Relaxed structures: F-43m ZnTe(110) on P6222 CrSi2(10-10)

3 cells of ZnTe(110) on 3 of CrSi2(10-10), with [1-1-2] along [1-21-3]; the film is strained by +3.7% and +1.3% in the plane and −1.3% along its normal. The learned potential PET-MAD placed the film on the substrate, for up to three pairs of terminations. DFT then relaxed up to 6 Å on each side of the interface, with the rest of the substrate held and the rest of the film rigid, and the same atoms of each slab alone.

The interface (54 Cr, 108 Si, 27 Te and 27 Zn atoms), relaxed in r2SCAN+rVV10:
216
Lattice="4.3608 6.3101 0 -8.7215 6.3101 0 0 0 56" pbc="T T F"
Cr -7.612 6.338 7.336
Cr -3.251 6.338 7.336
Cr 1.11 6.338 7.336
Si -2.215 2.088 7.743
Si -6.576 8.398 7.743
Si -2.215 8.398 7.743
Si -3.469 4.188 8.242
Si 0.892 4.188 8.242
Si -3.469 10.498 8.242
Si -5.408 6.318 8.283
Si -1.047 6.318 8.283
Si 3.314 6.318 8.283
Cr -0.023 2.137 9.098
Cr -4.383 8.447 9.098
Cr -0.023 8.447 9.098
Si -7.596 6.266 9.641
Si -3.236 6.266 9.641
Si 1.125 6.266 9.641
Si -5.481 4.228 9.716
Si -1.12 4.228 9.716
Si -5.481 10.538 9.716
Si -2.189 2.101 10.256
Si -6.55 8.411 10.256
Si -2.189 8.411 10.256
Cr -3.273 4.21 10.989
Cr 1.088 4.21 10.989
Cr -5.445 6.309 10.971
Cr -1.084 6.309 10.971
Cr 3.277 6.309 10.971
Cr -3.273 10.52 10.989
Si -0.005 2.105 11.566
Si -4.366 8.415 11.566
Si -0.005 8.415 11.566
Si -5.443 4.206 12.212
Si -1.082 4.206 12.212
Si -7.638 6.316 12.19
Si -3.277 6.316 12.19
Si 1.084 6.316 12.19
Si -5.443 10.516 12.212
Cr -2.18 2.103 12.84
Cr -6.541 8.414 12.84
Cr -2.18 8.414 12.84
Si -3.274 4.207 13.468
Si 1.087 4.207 13.468
Si -5.448 6.31 13.468
Si -1.087 6.31 13.468
Si 3.274 6.31 13.468
Si -3.274 10.517 13.468
Si 0 2.103 14.095
Si -4.361 8.414 14.095
Si 0 8.414 14.095
Cr -5.451 4.207 14.728
Cr -1.09 4.207 14.728
Cr -7.631 6.31 14.728
Cr -3.271 6.31 14.728
Cr 1.09 6.31 14.728
Cr -5.451 10.517 14.728
Si -2.18 2.103 15.362
Si -6.541 8.414 15.362
Si -2.18 8.414 15.362
Si -3.267 4.207 15.989
Si 1.093 4.207 15.989
Si -5.454 6.31 15.989
Si -1.093 6.31 15.989
Si 3.267 6.31 15.989
Si -3.267 10.517 15.989
Cr 0 2.103 16.617
Cr -4.361 8.414 16.617
Cr 0 8.414 16.617
Si -5.454 4.207 17.244
Si -1.093 4.207 17.244
Si -7.628 6.31 17.244
Si -3.267 6.31 17.244
Si 1.093 6.31 17.244
Si -5.454 10.517 17.244
Si -2.18 2.103 17.872
Si -6.541 8.414 17.872
Si -2.18 8.414 17.872
Cr -3.271 4.207 18.505
Cr 1.09 4.207 18.505
Cr -5.451 6.31 18.505
Cr -1.09 6.31 18.505
Cr 3.271 6.31 18.505
Cr -3.271 10.517 18.505
Si 0 2.103 19.138
Si -4.361 8.414 19.138
Si 0 8.414 19.138
Si -5.448 4.207 19.766
Si -1.087 4.207 19.766
Si -7.635 6.31 19.766
Si -3.274 6.31 19.766
Si 1.087 6.31 19.766
Si -5.448 10.517 19.766
Cr -2.18 2.103 20.393
Cr -6.541 8.414 20.393
Cr -2.18 8.414 20.393
Si -3.274 4.207 21.021
Si 1.087 4.207 21.021
Si -5.448 6.31 21.021
Si -1.087 6.31 21.021
Si 3.274 6.31 21.021
Si -3.274 10.517 21.021
Si 0 2.103 21.648
Si -4.361 8.414 21.648
Si 0 8.414 21.648
Cr -5.451 4.207 22.282
Cr -1.09 4.207 22.282
Cr -7.631 6.31 22.282
Cr -3.271 6.31 22.282
Cr 1.09 6.31 22.282
Cr -5.451 10.517 22.282
Si -2.18 2.103 22.915
Si -6.541 8.414 22.915
Si -2.18 8.414 22.915
Si -3.267 4.207 23.542
Si 1.093 4.207 23.542
Si -5.454 6.31 23.542
Si -1.093 6.31 23.542
Si 3.267 6.31 23.542
Si -3.267 10.517 23.542
Cr 0.002 2.109 24.16
Cr -4.36 8.422 24.167
Cr -0.001 8.42 24.163
Si -5.453 4.2 24.802
Si -1.092 4.199 24.795
Si -7.629 6.309 24.798
Si -3.265 6.316 24.792
Si 1.094 6.315 24.792
Si -5.454 10.509 24.803
Si -2.179 2.095 25.435
Si -6.55 8.406 25.443
Si -2.181 8.415 25.453
Cr -3.269 4.204 26.049
Cr -5.453 6.301 26.036
Cr -1.092 6.308 26.04
Cr 3.275 6.296 26.027
Cr 1.101 4.21 26.056
Cr -3.265 10.52 26.074
Si 0 2.097 26.72
Si -4.37 8.415 26.691
Si -0.002 8.414 26.748
Si -1.066 4.218 27.316
Si -7.66 6.296 27.302
Si -3.314 6.289 27.293
Si 1.058 6.3 27.291
Si -5.455 4.235 27.351
Si -5.444 10.536 27.358
Cr -2.176 2.064 27.88
Cr -6.563 8.368 27.92
Cr -2.225 8.386 27.928
Si -3.268 4.101 28.611
Si 3.172 6.31 28.633
Si 1.094 4.185 28.707
Si -5.564 6.288 28.727
Si -1.226 6.258 28.654
Si -3.239 10.576 28.815
Si -4.415 8.507 29.18
Si -0.057 2.133 29.252
Si -0.103 8.364 29.282
Cr -1.152 4.148 29.664
Cr -5.381 4.22 29.709
Cr -5.516 10.587 29.752
Zn 0.997 3.618 31.303
Zn -5.742 6.028 31.37
Te -3.081 4.263 31.536
Zn 0.662 7.863 31.5
Te 2.58 6.052 31.719
Te -5.047 8.64 31.737
Te -1.071 7.455 33.572
Te -6.883 5.338 33.689
Zn -3.205 9.075 33.676
Zn -0.349 0.517 33.782
Te 0.203 3.152 33.771
Zn -1.819 4.899 33.82
Zn 1.809 3.761 35.795
Te -3.35 4.281 35.847
Zn -5.446 5.913 35.831
Te 2.457 6.356 35.849
Zn 0.321 7.978 35.772
Te -4.74 8.499 35.782
Zn -0.377 0.623 37.928
Te 0.315 3.228 37.927
Zn -1.831 4.83 37.928
Te -6.952 5.332 37.927
Te -1.138 7.435 37.927
Zn -3.284 9.037 37.928
Te -3.318 4.28 40.05
Te 2.496 6.383 40.05
Te -4.772 8.487 40.05
Zn 1.804 3.779 40.051
Zn -5.464 5.882 40.051
Zn 0.35 7.985 40.051
Zn -0.377 0.623 42.174
Te 0.315 3.228 42.173
Zn -1.831 4.83 42.174
Te -6.952 5.332 42.173
Te -1.138 7.435 42.173
Zn -3.284 9.037 42.174
Zn 1.813 3.782 44.272
Te -3.307 4.283 44.304
Zn -5.455 5.885 44.272
Te 2.507 6.386 44.304
Zn 0.36 7.989 44.272
Te -4.761 8.489 44.304
Te 0.312 3.224 46.399
Te -6.956 5.328 46.399
Te -1.141 7.431 46.399
Zn -0.379 0.62 46.47
Zn -1.833 4.826 46.47
Zn -3.286 9.033 46.47
Zn 2.245 3.943 47.983
Zn -5.023 6.046 47.983
Zn 0.791 8.149 47.983
Te -3.18 4.331 48.677
Te 2.635 6.434 48.677
Te -4.633 8.538 48.677

The strained slab of F-43m ZnTe(110) alone (27 Te and 27 Zn atoms), relaxed in r2SCAN+rVV10:
54
Lattice="4.3608 6.3101 0 -8.7215 6.3101 0 0 0 30.72" pbc="T T F"
Te -3.174 4.343 6.736
Te 2.64 6.445 6.736
Te -4.625 8.546 6.734
Zn 2.255 3.952 7.426
Zn -5.017 6.056 7.431
Zn 0.798 8.161 7.427
Zn -0.373 0.642 8.941
Zn -1.826 4.848 8.941
Zn -3.28 9.054 8.941
Te 0.318 3.245 9.01
Te -6.952 5.347 9.009
Te -1.137 7.45 9.011
Zn 1.821 3.798 11.136
Te -3.298 4.3 11.106
Zn -5.448 5.902 11.136
Te 2.515 6.403 11.107
Zn 0.367 8.006 11.136
Te -4.753 8.506 11.107
Zn -0.372 0.639 13.237
Te 0.321 3.244 13.236
Zn -1.826 4.846 13.237
Te -6.947 5.347 13.236
Te -1.133 7.451 13.236
Zn -3.279 9.053 13.237
Zn 1.808 3.794 15.36
Te -3.313 4.295 15.358
Zn -5.459 5.897 15.36
Te 2.501 6.399 15.358
Zn 0.355 8.001 15.36
Te -4.767 8.502 15.358
Zn -0.372 0.639 17.483
Te 0.321 3.244 17.482
Zn -1.826 4.846 17.483
Te -6.947 5.347 17.482
Te -1.133 7.451 17.482
Zn -3.279 9.053 17.483
Zn 1.818 3.798 19.581
Te -3.302 4.298 19.613
Zn -5.45 5.901 19.581
Te 2.512 6.402 19.613
Zn 0.364 8.005 19.581
Te -4.756 8.505 19.613
Te 0.317 3.24 21.708
Te -6.951 5.343 21.708
Te -1.136 7.447 21.708
Zn -0.374 0.635 21.779
Zn -1.827 4.842 21.779
Zn -3.281 9.049 21.779
Zn 2.25 3.958 23.292
Zn -5.018 6.062 23.292
Zn 0.796 8.165 23.292
Te -3.175 4.346 23.986
Te 2.64 6.45 23.986
Te -4.628 8.553 23.986
